Relaxed structures: amorphous Ge45As22Se33

A learned potential made each cell by melting and quenching, and DFT then relaxed it at 0 K.

A cell of the glass, with its volume free (22 As, 45 Ge and 33 Se atoms), relaxed in r2SCAN+rVV10:
100
Lattice="13.7229 0 0 0 13.7229 0 0 0 13.7229" pbc="T T T"
As 11.278 11.004 0.132
Ge 2.542 1.46 0.327
Se 11.849 7.228 0.335
Se 7.493 1.311 0.416
Se 4.066 9.884 0.4
Se 0.789 12.014 0.396
Ge 0.323 8.105 0.763
Ge 9.696 0.458 1.179
Ge 6.329 10.617 1.18
Se 3.727 5.432 1.358
Ge 7.389 3.519 1.627
Ge 6.179 13.241 1.744
Se 0.158 4.329 1.837
Ge 1.572 6.237 1.928
Ge 0.973 0.259 2.044
Ge 3.572 3.1 1.973
As 8.643 8.092 2.091
Ge 0.716 10.134 2.147
Ge 11.482 1.999 2.201
Ge 10.501 6.426 2.164
Ge 9.794 3.987 2.29
Se 8.787 12.428 2.555
Se 3.058 12.696 2.863
As 7.178 6.372 3.117
As 5.635 3.238 3.321
Se 12.485 10.612 3.399
As 5.445 8.058 3.487
Ge 2.871 10.196 3.457
As 5.997 0.941 3.915
Se 2.218 2.446 3.96
As 9.24 9.469 4.025
Se 11.818 6.646 4.134
Se 1.653 7.192 4.166
Ge 13.431 12.731 4.166
Ge 3.626 0.585 4.574
As 9.039 3.795 4.645
Se 11.54 0.34 4.786
Ge 6.94 9.394 4.942
Se 6.078 11.631 4.868
Ge 9.14 13.506 4.897
Ge 3.849 7.379 5.257
Ge 9.937 7.517 5.299
As 8.033 5.91 5.4
Se 1.502 10.183 5.692
As 11.127 3.282 5.781
Se 9.644 11.586 6.493
Ge 0.876 12.454 6.518
Se 4.004 5.501 6.668
Ge 3.499 9.361 6.814
Ge 4.679 11.604 6.825
Ge 7.222 0.603 6.923
As 3.19 13.579 6.875
Se 5.897 2.703 7.098
As 12.666 4.775 7.078
Se 10.818 8.413 7.34
Se 6.9 8.793 7.274
Ge 10.167 2.966 7.994
Ge 11.153 6.285 8.245
Ge 10.998 12.968 8.164
As 13.72 1.424 8.29
As 1.979 2.952 8.311
As 8.886 5.064 8.326
Ge 8.024 10.74 8.268
Se 13.482 11.222 8.454
Se 6.185 12.363 8.594
Se 8.974 1.037 8.722
Ge 6.637 3.951 8.929
Ge 3.248 6.243 8.853
Se 2.972 8.624 8.984
As 12.324 3.292 9.101
Ge 1.027 5.08 9.472
Se 3.342 1.872 9.942
Ge 9.781 11.519 9.914
Ge 5.318 5.64 10.131
Se 11.504 6.274 10.589
As 10.793 9.443 10.583
Ge 0.346 12.048 10.625
Ge 13.581 0.738 10.672
Ge 9.113 5.774 10.67
Se 6.504 9.541 10.756
Se 2.7 11.594 10.77
As 7.035 2.513 10.89
Ge 7.023 7.235 11.11
Ge 11.277 1.439 11.525
As 8.278 12.665 11.509
Ge 1.752 2.038 11.723
As 5.08 3.835 11.861
Se 1.42 4.455 11.873
Ge 12.647 10.388 11.873
As 8.818 3.823 12.101
Se 0.646 8.651 12.194
Ge 7.654 10.6 12.686
As 10.366 13.055 12.752
Ge 9.748 9.207 12.893
Ge 3.04 11.747 13.12
Ge 12.832 4.436 13.25
Ge 6.829 4.713 13.306
Se 4.404 0.037 13.355
Se 6.624 7.067 13.443
Se 12.577 1.901 13.611

A cell of the glass, with its volume free (22 As, 45 Ge and 33 Se atoms), relaxed in r2SCAN+rVV10:
100
Lattice="13.7505 0 0 0 13.7505 0 0 0 13.7505" pbc="T T T"
Ge 12.173 4.446 0.204
As 12.1 9.265 0.226
As 13.684 11.133 0.347
Ge 12.261 1.933 0.495
Ge 6.352 6.415 0.499
Se 0.579 0.777 0.592
Ge 5.378 2.537 0.613
Se 7.144 0.891 0.706
Ge 5.874 12.648 0.651
Se 10.027 12.504 0.798
Ge 2.82 5.94 0.959
As 8.544 7.283 1.264
Se 3.587 12.465 1.329
Ge 6.603 10.384 1.532
Se 2.11 3.665 1.841
Ge 4.119 10.141 1.757
Ge 8.694 3.098 1.976
As 11.903 5.641 2.339
Ge 12.86 7.942 2.274
Se 5.035 5.867 2.513
As 10.948 2.042 2.631
Ge 9.413 5.447 2.709
Ge 4.514 3.377 2.87
As 1.488 7.203 2.854
Ge 10.78 13.396 2.864
As 7.46 8.617 3.025
Se 12.997 12.695 3.446
Ge 2.914 9.102 3.655
Se 7.389 2.272 3.894
As 2.181 0.666 4.341
As 11.892 9.303 4.289
Ge 12.846 4.805 4.445
Ge 9.46 8.657 4.415
Se 5.031 12.146 4.722
Se 9.389 12.893 4.692
Ge 12.012 2.512 4.808
As 1.414 5.61 4.754
As 9.055 6.197 5.036
As 1.334 10.358 5.05
Ge 13.572 0.644 5.141
Ge 2.749 12.309 5.466
Ge 8.412 3.56 5.627
As 4.317 8.454 5.622
Se 3.669 1.94 5.728
Ge 11.062 11.457 5.807
Ge 11.298 5.915 6.01
Ge 8.073 9.709 6.198
Ge 5.623 10.47 6.319
As 12.221 8.139 6.536
Ge 5.751 6.431 6.592
Ge 0.782 7.196 6.57
Ge 10.399 2.472 6.778
As 2.343 9.08 6.984
Se 6.398 3.626 7.106
As 12.585 13.108 7.063
Se 7.447 13.699 7.233
Se 7.783 7.686 7.488
Ge 2.908 1.146 7.88
As 0.875 2.504 7.913
Se 11.218 4.467 7.896
Se 9.545 10.774 7.854
As 2.737 12.462 7.923
As 11.083 0.614 8.475
Ge 6.737 1.753 8.54
As 0.424 11.826 8.606
Se 0.457 6.275 8.735
Se 4.57 6.956 8.757
Ge 5.708 10.279 8.896
Ge 7.585 11.953 8.867
Ge 1.913 4.374 9.251
Ge 13.181 1.354 9.531
Ge 4.624 4.428 9.486
Se 4.593 1.453 9.62
Ge 6.541 8.025 9.85
Se 8.466 6.016 10.109
Se 8.321 2.231 10.22
Se 11.508 7.224 10.357
Ge 7.008 4.216 10.631
Se 4.394 11.411 10.625
As 0.68 13.275 10.621
Se 1.103 9.167 10.853
Se 11.296 10.857 11.002
Se 8.094 12.72 11.048
Se 12.395 2.868 11.16
Ge 0.83 3.873 11.545
Ge 12.617 8.91 11.558
Se 4.037 5.072 11.976
Ge 9.696 7.073 12.024
Ge 6.21 11.721 12.106
Ge 12.645 12.422 12.212
Ge 5.221 7.859 12.423
Ge 1.927 10.855 12.437
As 10.862 0.349 12.875
Ge 6.211 4.356 12.939
Se 3.856 1.326 12.972
Se 10.036 4.698 13.016
Se 0.177 5.749 12.967
Se 7.123 9.624 13.024
Ge 1.896 2.551 13.43
Se 3.17 8.889 13.689

A cell of the glass, with its volume free (22 As, 45 Ge and 33 Se atoms), relaxed in r2SCAN+rVV10:
100
Lattice="13.6608 0 0 0 13.6608 0 0 0 13.6608" pbc="T T T"
Se 9.316 2.886 0.024
Ge 6.25 10.793 0.072
As 3.389 8.235 0.304
Ge 0.824 0.071 0.356
Se 8.975 6.894 0.42
Ge 2.473 5.779 0.614
Ge 12.282 10.81 1.169
Se 12.264 0.768 1.341
As 4.468 12.07 1.297
Se 0.931 11.424 1.538
Ge 9.232 12.523 1.616
Se 11.975 4.955 1.82
As 12.26 8.468 1.841
As 8.234 10.26 1.781
Ge 6.566 5.283 2.243
Se 7.898 0.636 2.401
Ge 10.006 6.154 2.494
Se 4.212 8.726 2.484
Ge 0.088 2.667 2.593
As 11.446 12.58 2.691
Se 1.986 5.046 2.941
As 2.085 1.013 3.048
Ge 6.123 12.799 3.045
Ge 10.065 8.579 3.111
Se 8.761 4.266 3.364
Ge 1.907 8.984 3.367
Se 5.51 3.335 3.687
Ge 3.092 3.117 3.882
Se 6.799 7.145 3.89
As 7.135 10.675 3.953
Se 12.372 1.587 4.745
As 12.766 9.703 4.742
Se 4.893 0.137 4.756
Se 2.649 10.948 4.997
Ge 0.763 0.383 5.067
Se 12.52 5.715 5.223
As 9.245 11.435 5.214
Ge 7.708 5.445 5.297
Se 2.172 7.317 5.399
As 10.463 9.271 5.498
Ge 0.377 11.615 5.791
Ge 7.026 0.471 5.991
Ge 5.439 4.538 5.972
Se 2.605 3.519 6.218
Ge 13.512 7.713 6.238
Se 9.806 2.788 6.505
Ge 3.06 9.185 6.644
Se 5.381 8.849 6.707
Ge 10.977 5.092 6.98
As 9.095 6.629 6.952
Ge 1.806 1.467 7.103
Ge 12.163 2.088 7.219
Se 6.081 2.449 7.358
Se 11.683 13.293 7.426
As 6.218 12.215 7.507
Ge 8.425 11.264 7.582
Se 3.346 13.379 7.691
Ge 0.078 11.64 8.322
Ge 8.23 2.932 8.364
Se 11.925 9.989 8.634
Se 2.137 6 8.738
As 8.494 8.999 8.706
Se 1.943 9.624 8.693
Ge 0.274 7.672 8.831
Ge 8.108 5.36 8.86
Se 5.773 5.909 9.006
Ge 6.084 8.317 8.966
Ge 9.91 12.781 8.96
Ge 11.97 5.094 9.283
As 1.193 2.124 9.501
Ge 6.536 13.225 9.69
Ge 4.278 0.464 9.811
Ge 8.546 0.97 9.851
Ge 0.642 4.629 9.973
As 3.473 2.738 10.216
Ge 1.153 13.19 10.224
Se 11.213 3.006 10.293
As 10.952 7.053 10.278
Ge 10.683 11.008 10.481
As 4.896 9.576 10.773
As 8.83 6.118 11.035
As 8.649 9.73 11.044
Ge 6.691 11.258 11.26
As 3.323 12.496 11.374
Se 0.43 9.468 11.875
Se 13.018 13.347 11.894
Ge 10.219 4.347 12.019
Ge 8.451 1.189 12.312
Ge 12.338 11.027 12.33
Ge 0.737 5.265 12.46
Ge 3.137 2.547 12.707
Se 6.136 1.621 12.786
As 5.627 8.469 12.898
Se 9.419 12.746 12.887
Ge 12.024 5.643 13.145
Ge 2.271 10.495 13.196
Ge 4.193 0.231 13.264
Se 0.805 2.909 13.284
As 11.079 7.907 13.342
Se 4.344 4.481 13.482

A cell of the glass, with its volume free (22 As, 45 Ge and 33 Se atoms), relaxed in r2SCAN+rVV10:
100
Lattice="13.7235 0 0 0 13.7235 0 0 0 13.7235" pbc="T T T"
Se 4.598 1.835 0.041
Se 11.946 11.1 0.148
Ge 12.51 3.359 0.257
As 2.061 12.733 0.385
Ge 12.077 6.982 0.471
Ge 1.274 1.343 0.639
Se 10.396 4.185 0.806
Se 12.621 1.089 0.856
Ge 5.147 6.1 1.01
Ge 2.099 9.379 1.253
Ge 4.175 13.595 1.335
Ge 4.042 3.687 1.547
Se 0.533 4.605 1.514
Se 6.075 12.17 1.514
Se 7.753 2.326 1.658
Ge 11.608 9.145 1.693
Se 9.605 12.88 1.969
As 1.078 11.39 2.285
As 9.258 9.065 2.414
Ge 7.499 0.164 2.529
Ge 1.946 2.647 2.692
As 4.956 8.562 2.83
Se 2.696 7.669 2.87
Ge 6.099 3.443 3.041
As 7.233 5.595 3
Ge 11.016 3.898 3.167
As 12.893 5.548 3.298
Se 3.671 0.356 3.624
Ge 9.502 11.154 3.717
Ge 13.052 9.615 3.755
Ge 11.368 1.474 3.902
Ge 2.843 11.811 3.999
Ge 9.227 5.144 4.285
Ge 9.657 7.583 4.376
Ge 6.018 7.041 4.544
As 4.864 10.481 4.489
Se 11.713 11.506 4.692
Ge 8.031 0.51 4.921
Se 2.549 4.482 4.898
As 13.668 1.717 4.98
Ge 0.178 4.133 5.052
Se 6.441 2.552 5.371
Se 11.837 7.974 5.42
Se 8.051 11.858 5.498
Se 7.816 8.28 5.713
Se 1.284 11.938 5.803
As 9.911 1.536 6.049
Ge 8.594 3.634 6.176
As 1.746 8.214 6.221
Ge 3.928 9.37 6.448
As 5.238 5.906 6.623
Ge 2.75 6.012 6.699
Ge 11.067 9.969 6.847
As 3.285 1.154 6.928
As 12.91 4.49 7.295
As 13.018 1.982 7.4
As 5.53 8.042 7.749
As 2.237 12.829 7.82
As 6.817 13.635 8.05
Ge 3.993 11.084 8.2
Ge 1.574 2.323 8.341
Se 13.067 10.481 8.326
As 1.348 4.894 8.49
Ge 0.903 8.604 8.53
Ge 7.741 3.878 8.553
Se 7.907 9.972 8.737
Ge 4.92 1.348 8.754
Ge 5.213 3.852 8.867
Se 11.362 7.564 8.917
Ge 3.831 7.345 9.447
Ge 6.2 11.615 9.358
Se 8.249 6.09 9.567
Se 9.409 2.638 9.791
Se 2.763 9.677 9.82
Ge 8.352 0.533 9.85
Se 10.33 12.869 9.998
Ge 0.341 6.64 10.177
Ge 9.475 10.636 10.359
Ge 1.768 1.333 10.617
Ge 10.745 5.813 10.606
Se 3.902 0.184 10.652
Ge 11.526 9.217 10.655
Se 0.011 13.516 10.949
Se 5.576 7.961 11.153
Se 5.31 3.96 11.3
Ge 6.705 5.822 11.432
Ge 1.655 11.804 11.625
Se 13.251 3.595 11.756
Ge 6.122 11.928 11.946
Se 7.367 0.408 12.024
Ge 13.391 10.188 12.134
As 1.867 6.645 12.278
Se 10.437 7.634 12.33
As 1.81 2.918 12.464
Se 8.329 10.649 12.497
Ge 9.673 12.789 12.888
Ge 4.015 7.616 13.023
As 0.453 8.239 13.432
As 3.952 9.965 13.629
Se 7.379 5.934 13.657

A cell of the glass, with its volume free (22 As, 45 Ge and 33 Se atoms), relaxed in r2SCAN+rVV10:
100
Lattice="13.658 0 0 0 13.658 0 0 0 13.658" pbc="T T T"
Se 2.409 2.683 0.142
Ge 4.502 12.581 0.133
Ge 13.403 8.667 0.175
Se 12.82 1.336 0.522
Ge 6.7 11.017 0.461
Ge 4.796 2.304 0.626
As 3.478 6.114 0.615
Ge 1.35 0.561 0.833
Se 9.152 9.528 0.962
Se 13.001 10.892 1.093
Se 7.791 13.456 1.303
Ge 5.107 7.958 1.436
Ge 9.506 5.626 1.527
Ge 9.956 12.016 1.463
Se 3.379 9.758 1.783
Ge 2.151 4.4 2.07
Ge 11.083 0.809 2.195
Ge 4.435 0.287 2.36
As 0.001 7.483 2.389
As 10.125 3.358 2.533
Se 2.123 13.626 2.971
Se 4.355 3.75 3.2
Ge 12.898 9.75 3.175
As 7.899 2.829 3.343
Ge 1.97 8.698 3.313
Ge 10.693 7.256 3.555
Se 8.123 7.26 3.976
Se 10.765 9.69 4.129
As 12.212 13.294 4.147
Se 8.125 12.033 4.264
As 13.067 4.341 4.483
Se 3.546 7.12 4.523
As 5.303 10.214 4.583
As 1.067 2.531 4.666
As 1.02 10.526 4.708
As 5.426 0.268 4.844
Ge 7.951 4.911 4.806
Ge 10.923 3.269 5.162
Ge 3.82 4.785 5.235
Ge 10.023 13.249 5.243
Ge 8.931 1.774 5.404
As 3.909 12.047 5.427
Ge 13.332 0.917 5.936
Ge 7.291 10.528 5.921
As 11.204 6.637 6.061
Ge 8.299 8.317 6.237
Ge 6.009 5.11 6.292
Ge 4.42 8.636 6.262
As 13.457 5.645 6.494
Ge 4.119 1.705 6.55
As 2.267 3.418 6.607
As 9.685 4.836 6.575
As 0.13 9.271 6.655
Ge 7.283 0.983 7.152
As 10.448 11.815 7.227
Se 11.767 2.178 7.35
Ge 6.304 7.343 7.33
Ge 10.561 8.767 7.266
Se 0.846 13.145 7.438
Se 5.833 3.096 7.646
Ge 2.441 8.976 7.72
Ge 12.872 11.384 7.746
Ge 4.491 11.989 7.831
Se 6.775 11.239 8.15
Ge 12.829 4.128 8.454
Se 2.487 6.739 8.566
Se 4.049 0.516 8.676
Se 8.416 1.111 9.328
Se 3.095 10.671 9.286
Ge 10.054 13.033 9.324
Se 7.73 4.824 9.428
Se 9.371 8.302 9.376
As 11.006 5.349 9.62
Ge 7.19 7.134 9.659
Se 0.926 3.579 9.999
Se 12.674 10.604 9.991
Se 11.921 0.612 10.113
As 12.712 7.028 10.274
Ge 4.304 6.745 10.364
Se 4.403 4.295 10.982
Ge 9.47 11.347 11.197
Ge 0.556 5.474 11.456
Ge 12.973 12.604 11.531
As 8.165 3.819 11.554
As 10.653 3.823 11.562
Se 7.141 11.832 11.701
Ge 2.532 6.79 12.094
Ge 7.444 7.722 12.078
Ge 9.55 9.098 12.283
Se 5.228 0.859 12.376
Ge 11.588 7.717 12.359
Se 1.592 8.979 12.362
Ge 7.813 0.546 12.55
Se 5.446 8.889 12.746
Se 10.62 12.702 12.801
Se 2.218 12.606 12.985
Ge 5.141 4.633 13.222
As 7.524 5.515 13.259
Ge 11.084 5.511 13.284
Se 13.37 4.876 13.647

A cell of the glass, with its volume free (22 As, 45 Ge and 33 Se atoms), relaxed in r2SCAN+rVV10:
100
Lattice="13.7511 0 0 0 13.7511 0 0 0 13.7511" pbc="T T T"
Se 12.082 4.209 0.005
Se 4.009 5.061 0.324
Se 3.227 13.188 0.262
Ge 13.372 13.208 0.525
Se 5.987 10.475 0.837
Se 0.87 7.218 0.923
Ge 2.16 9.29 1.086
Ge 10.628 11.01 1.065
Se 10.897 13.528 1.11
Se 0.633 1.771 1.205
Ge 4.633 8.574 1.297
Ge 5.47 0.141 1.393
Ge 5.927 4.073 1.392
Ge 12.417 8.345 1.426
Ge 12.143 2.773 2.085
Ge 8.585 8.247 2.226
Se 4.679 2.282 2.29
Ge 2.745 11.893 2.385
Se 9.491 6.062 2.577
Se 0.137 11.897 2.754
Ge 1.783 4.826 2.925
As 6.261 7.593 2.896
Se 8.857 2.118 3.235
Se 8.156 11.948 3.232
Ge 7.279 5.243 3.294
Se 13.086 4.65 3.698
Ge 10.092 13.637 3.653
Se 2.822 0.302 3.867
Ge 9.031 9.869 4.046
Se 1.25 8.915 4.104
As 4.707 10.784 4.428
Ge 0.725 13.323 4.593
Ge 2.095 6.641 4.7
Se 11.241 10.634 4.801
As 6.172 0.555 5.136
Se 2.498 3.513 5.1
Ge 5.78 8.617 5.055
As 12.664 1.149 5.15
Ge 0.206 3.253 5.492
Ge 8.582 2.639 5.57
Ge 2.702 10.037 5.631
As 6.559 4.064 5.938
As 8.101 8.464 5.9
As 4.195 6.926 6.024
Se 12.185 7.274 6.111
Ge 13.078 9.491 6.139
As 8.396 0.275 6.152
Se 10.5 3.852 6.346
Ge 5.226 12.362 6.252
As 1.388 11.951 6.546
As 5.18 2.115 6.808
Ge 0.6 6.438 6.766
Ge 10.493 11.764 7.012
As 3.216 13.565 7.079
As 12.026 0.482 7.425
As 3.463 8.724 7.535
Ge 8.579 10.092 7.641
As 13.559 4.194 7.758
Ge 7.648 5.277 7.904
Ge 9.923 6.529 8.025
Ge 6.709 11.674 8.105
Ge 11.465 2.785 8.34
As 1.318 8.045 8.493
Ge 13.628 12.541 8.475
As 8.174 13.631 8.583
Se 5.815 6.708 8.729
Se 12.063 10.757 8.743
Ge 6.425 1.531 8.844
As 1.557 2.833 8.82
As 3.453 4.403 8.764
Se 9.393 8.664 9.386
Ge 3.504 12.958 9.466
As 7.645 3.502 9.619
Se 5.114 11.131 9.777
Ge 2.529 6.448 9.937
Se 10.671 5.593 10.217
Ge 10.017 3.3 10.43
As 6.445 8.321 10.421
Se 1.291 12.695 10.418
As 4.805 1.069 10.642
Ge 3.959 3.382 11.011
Ge 1.44 3.445 11.243
Ge 4.064 7.933 11.271
Ge 6.187 4.532 11.403
Se 0.87 5.734 11.487
Se 12.233 0.889 11.653
Ge 11.422 9.368 11.721
Se 8.422 0.089 11.823
As 7.322 6.781 12.197
Se 2.841 9.817 12.304
Se 9.328 10.638 12.614
Ge 10.09 1.855 12.69
Ge 4.74 11.562 12.747
Ge 6.409 0.882 12.79
Ge 13.492 2.554 12.834
Se 7.253 3.223 13.244
Se 10.973 7.308 13.235
Ge 5.068 7.011 13.255
Ge 8.807 8.426 13.503
Se 12.853 10.38 13.653
